Relaxed structures: Immm Rb2PtS2(001) on Pnma YCrO3(001)

3 cells of Rb2PtS2(001) on 2 of YCrO3(001), with [010] along [010]; the film is strained by +3.6% and +1.2% in the plane and −1.2% along its normal. The learned potential PET-MAD placed the film on the substrate, for up to three pairs of terminations. DFT then relaxed up to 6 Å on each side of the interface, with the rest of the substrate held and the rest of the film rigid, and the same atoms of each slab alone.

The interface (28 Cr, 84 O, 15 Pt, 30 Rb, 30 S and 28 Y atoms), relaxed in r2SCAN+rVV10:
215
Lattice="0 7.5238 0 -11.0538 0 0 0 0 56" pbc="T T F"
O -9.204 0.173 6.84
O -3.677 0.173 6.84
O -9.203 3.59 6.838
O -3.676 3.59 6.838
O -10.931 5.643 7.244
O -5.404 5.643 7.244
Y -8.109 1.884 7.626
Y -2.582 1.884 7.626
Y -8.602 5.644 7.644
Y -3.075 5.644 7.644
Cr -10.872 3.793 7.74
Cr -5.345 3.793 7.74
Cr -10.873 7.495 7.742
Cr -5.346 7.495 7.742
O -5.822 1.882 7.909
O -0.295 1.882 7.909
O -7.146 4.142 8.697
O -1.619 4.142 8.697
O -7.144 7.143 8.698
O -1.617 7.143 8.698
O -9.973 4.106 9.411
O -4.446 4.106 9.411
O -9.972 7.176 9.409
O -4.445 7.176 9.409
O -8.503 1.881 9.771
O -2.976 1.881 9.771
Y -5.903 5.642 10.179
Y -0.376 5.642 10.179
Cr -8.274 3.77 10.32
Cr -2.748 3.77 10.32
Cr -8.274 7.517 10.32
Cr -2.747 7.517 10.32
Y -10.7 1.881 10.404
Y -5.174 1.881 10.404
O -8.08 5.643 10.871
O -2.553 5.643 10.871
O -6.629 0.43 11.35
O -1.102 0.43 11.35
O -6.629 3.331 11.35
O -1.102 3.331 11.35
O -9.386 0.408 11.936
O -3.859 0.408 11.936
O -9.386 3.354 11.936
O -3.859 3.354 11.936
O -10.858 5.643 12.387
O -5.331 5.643 12.387
Y -7.913 1.881 12.848
Y -2.386 1.881 12.848
Cr -5.527 0 12.944
Cr 0 0 12.944
Cr -5.527 3.762 12.944
Cr 0 3.762 12.944
Y -8.668 5.643 13.039
Y -3.141 5.643 13.039
O -5.723 1.881 13.501
O -0.196 1.881 13.501
O -7.194 4.17 13.951
O -1.667 4.17 13.951
O -7.194 7.116 13.951
O -1.667 7.116 13.951
O -9.958 4.17 14.549
O -4.431 4.17 14.549
O -9.958 7.116 14.549
O -4.431 7.116 14.549
O -8.486 1.881 15
O -2.96 1.881 15
Y -5.904 5.643 15.462
Y -0.377 5.643 15.462
Cr -8.29 0 15.557
Cr -2.764 0 15.557
Cr -8.29 3.762 15.557
Cr -2.764 3.762 15.557
Y -10.677 1.881 15.652
Y -5.15 1.881 15.652
O -8.094 5.643 16.114
O -2.567 5.643 16.114
O -6.623 0.408 16.565
O -1.096 0.408 16.565
O -6.623 3.354 16.565
O -1.096 3.354 16.565
O -9.386 0.408 17.163
O -3.859 0.408 17.163
O -9.386 3.354 17.163
O -3.859 3.354 17.163
O -10.858 5.643 17.613
O -5.331 5.643 17.613
Y -7.913 1.881 18.075
Y -2.386 1.881 18.075
Cr -5.527 0 18.17
Cr 0 0 18.17
Cr -5.527 3.762 18.17
Cr 0 3.762 18.17
Y -8.668 5.643 18.266
Y -3.141 5.643 18.266
O -5.723 1.881 18.727
O -0.196 1.881 18.727
O -7.192 4.18 19.186
O -1.661 4.179 19.187
O -7.191 7.105 19.185
O -1.661 7.107 19.184
O -9.95 4.19 19.765
O -4.418 4.191 19.761
O -9.951 7.099 19.765
O -4.42 7.096 19.76
O -8.466 1.88 20.254
O -2.938 1.882 20.255
Y -5.861 5.643 20.743
Cr -8.312 3.785 20.776
Cr -2.776 3.788 20.776
Y -0.322 5.646 20.774
Cr -8.31 7.5 20.776
Cr -2.773 7.498 20.774
Y -10.651 1.874 20.884
Y -5.12 1.878 20.885
O -8.07 5.642 21.381
O -2.529 5.642 21.386
O -6.608 0.372 21.705
O -1.081 0.388 21.719
O -6.603 3.39 21.703
O -1.071 3.377 21.724
O -3.933 0.372 22.34
O -3.931 3.385 22.34
O -9.455 0.381 22.356
O -9.459 3.37 22.352
O -10.829 5.633 23.085
O -5.323 5.641 23.067
Y -7.925 1.88 23.175
Y -2.414 1.873 23.169
Cr -5.687 0.028 23.345
Cr -5.694 3.733 23.339
Cr -0.159 0.031 23.393
Cr -0.177 3.721 23.373
Y -2.972 5.644 23.56
Y -8.483 5.65 23.553
O -5.664 1.883 23.783
O -0.156 1.886 23.905
O -7.401 3.871 24.215
O -1.889 3.879 24.204
O -7.398 7.423 24.231
O -1.893 7.404 24.212
Rb -9.374 1.796 26.489
Rb -5.829 1.801 26.534
Rb -1.901 1.812 26.49
S -3.858 7.057 27.925
S -3.858 4.051 27.958
Pt -2.013 5.556 28.006
S -0.161 4.045 28.081
Pt -9.377 5.557 28.099
Pt -5.701 5.556 28.066
S -0.162 7.063 28.054
S -7.545 4.044 28.206
S -7.545 7.07 28.196
Rb -9.38 1.792 29.999
Rb -5.685 1.792 29.985
Rb -2.017 1.79 29.969
Rb -3.849 5.556 31.027
Rb -7.531 5.558 31.136
Rb -0.162 5.557 31.077
S -9.374 0.266 32.949
S -5.689 0.266 32.949
S -2.005 0.266 32.949
Pt -7.532 1.793 32.949
Pt -3.847 1.793 32.949
Pt -0.162 1.793 32.949
S -9.374 3.322 32.948
S -5.689 3.322 32.948
S -2.005 3.322 32.948
Rb -7.532 5.556 34.787
Rb -3.848 5.556 34.787
Rb -0.163 5.556 34.787
Rb -9.374 1.794 35.947
Rb -5.69 1.794 35.947
Rb -2.005 1.794 35.947
S -7.531 4.028 37.786
S -3.847 4.028 37.786
S -0.162 4.028 37.786
Pt -9.374 5.555 37.786
Pt -5.689 5.555 37.786
Pt -2.005 5.555 37.786
S -7.531 7.084 37.786
S -3.847 7.084 37.786
S -0.162 7.084 37.786
Rb -9.374 1.794 39.624
Rb -5.69 1.794 39.624
Rb -2.005 1.794 39.624
Rb -7.532 5.556 40.785
Rb -3.848 5.556 40.785
Rb -0.163 5.556 40.785
S -9.374 0.266 42.623
S -5.689 0.266 42.623
S -2.005 0.266 42.623
Pt -7.532 1.793 42.623
Pt -3.847 1.793 42.623
Pt -0.162 1.793 42.623
S -9.374 3.322 42.623
S -5.689 3.322 42.623
S -2.005 3.322 42.623
Rb -7.53 5.555 44.492
Rb -3.846 5.555 44.492
Rb -0.161 5.555 44.492
Rb -9.38 1.795 45.57
Rb -5.695 1.795 45.57
Rb -2.011 1.795 45.57
S -7.535 4.03 47.52
S -3.85 4.03 47.52
S -0.166 4.03 47.52
Pt -9.379 5.555 47.513
Pt -5.695 5.555 47.513
Pt -2.01 5.555 47.513
S -7.537 7.083 47.517
S -3.852 7.083 47.517
S -0.168 7.083 47.517
Rb -9.373 1.795 49.088
Rb -5.688 1.795 49.088
Rb -2.003 1.795 49.088

The strained slab of Immm Rb2PtS2(001) alone (15 Pt, 30 Rb and 30 S atoms), relaxed in r2SCAN+rVV10:
75
Lattice="0 7.5238 0 -11.0538 0 0 0 0 35.84" pbc="T T F"
Rb -5.68 1.797 6.65
Rb -1.995 1.797 6.65
Rb -9.365 1.796 6.652
S -7.523 4.034 8.189
S -3.838 4.034 8.188
S -0.153 4.034 8.189
Pt -9.365 5.559 8.181
Pt -5.68 5.559 8.181
Pt -1.995 5.559 8.181
S -7.523 7.083 8.19
S -3.838 7.083 8.188
S -0.154 7.083 8.19
Rb -9.365 1.798 10.134
Rb -5.678 1.797 10.134
Rb -1.997 1.795 10.134
Rb -7.519 5.559 11.191
Rb -3.835 5.558 11.19
Rb -0.149 5.558 11.191
S -9.361 0.268 13.08
S -5.677 0.268 13.08
S -1.992 0.268 13.08
Pt -7.519 1.796 13.08
Pt -3.835 1.796 13.08
Pt -0.15 1.796 13.08
S -9.361 3.324 13.079
S -5.677 3.324 13.079
S -1.992 3.324 13.079
Rb -7.52 5.558 14.918
Rb -3.835 5.558 14.918
Rb -0.15 5.558 14.918
Rb -9.362 1.797 16.078
Rb -5.677 1.797 16.078
Rb -1.993 1.797 16.078
S -7.519 4.03 17.917
S -3.834 4.03 17.917
S -0.15 4.03 17.917
Pt -9.362 5.558 17.917
Pt -5.677 5.558 17.917
Pt -1.992 5.558 17.917
S -7.519 7.086 17.917
S -3.834 7.086 17.917
S -0.15 7.086 17.917
Rb -9.362 1.796 19.755
Rb -5.678 1.796 19.755
Rb -1.993 1.796 19.755
Rb -7.52 5.559 20.916
Rb -3.835 5.559 20.916
Rb -0.15 5.559 20.916
S -9.361 0.268 22.754
S -5.677 0.268 22.754
S -1.992 0.268 22.754
Pt -7.519 1.796 22.754
Pt -3.835 1.796 22.754
Pt -0.15 1.796 22.754
S -9.361 3.324 22.754
S -5.677 3.324 22.754
S -1.992 3.324 22.754
Rb -7.518 5.558 24.623
Rb -3.833 5.558 24.623
Rb -0.149 5.558 24.623
Rb -9.367 1.797 25.701
Rb -5.683 1.797 25.701
Rb -1.998 1.797 25.701
Pt -9.367 5.558 27.644
Pt -5.682 5.558 27.644
Pt -1.998 5.558 27.644
S -7.524 7.085 27.648
S -3.84 7.085 27.648
S -0.155 7.085 27.648
S -7.523 4.032 27.651
S -3.838 4.032 27.651
S -0.153 4.032 27.651
Rb -9.36 1.797 29.219
Rb -5.676 1.797 29.219
Rb -1.991 1.797 29.219
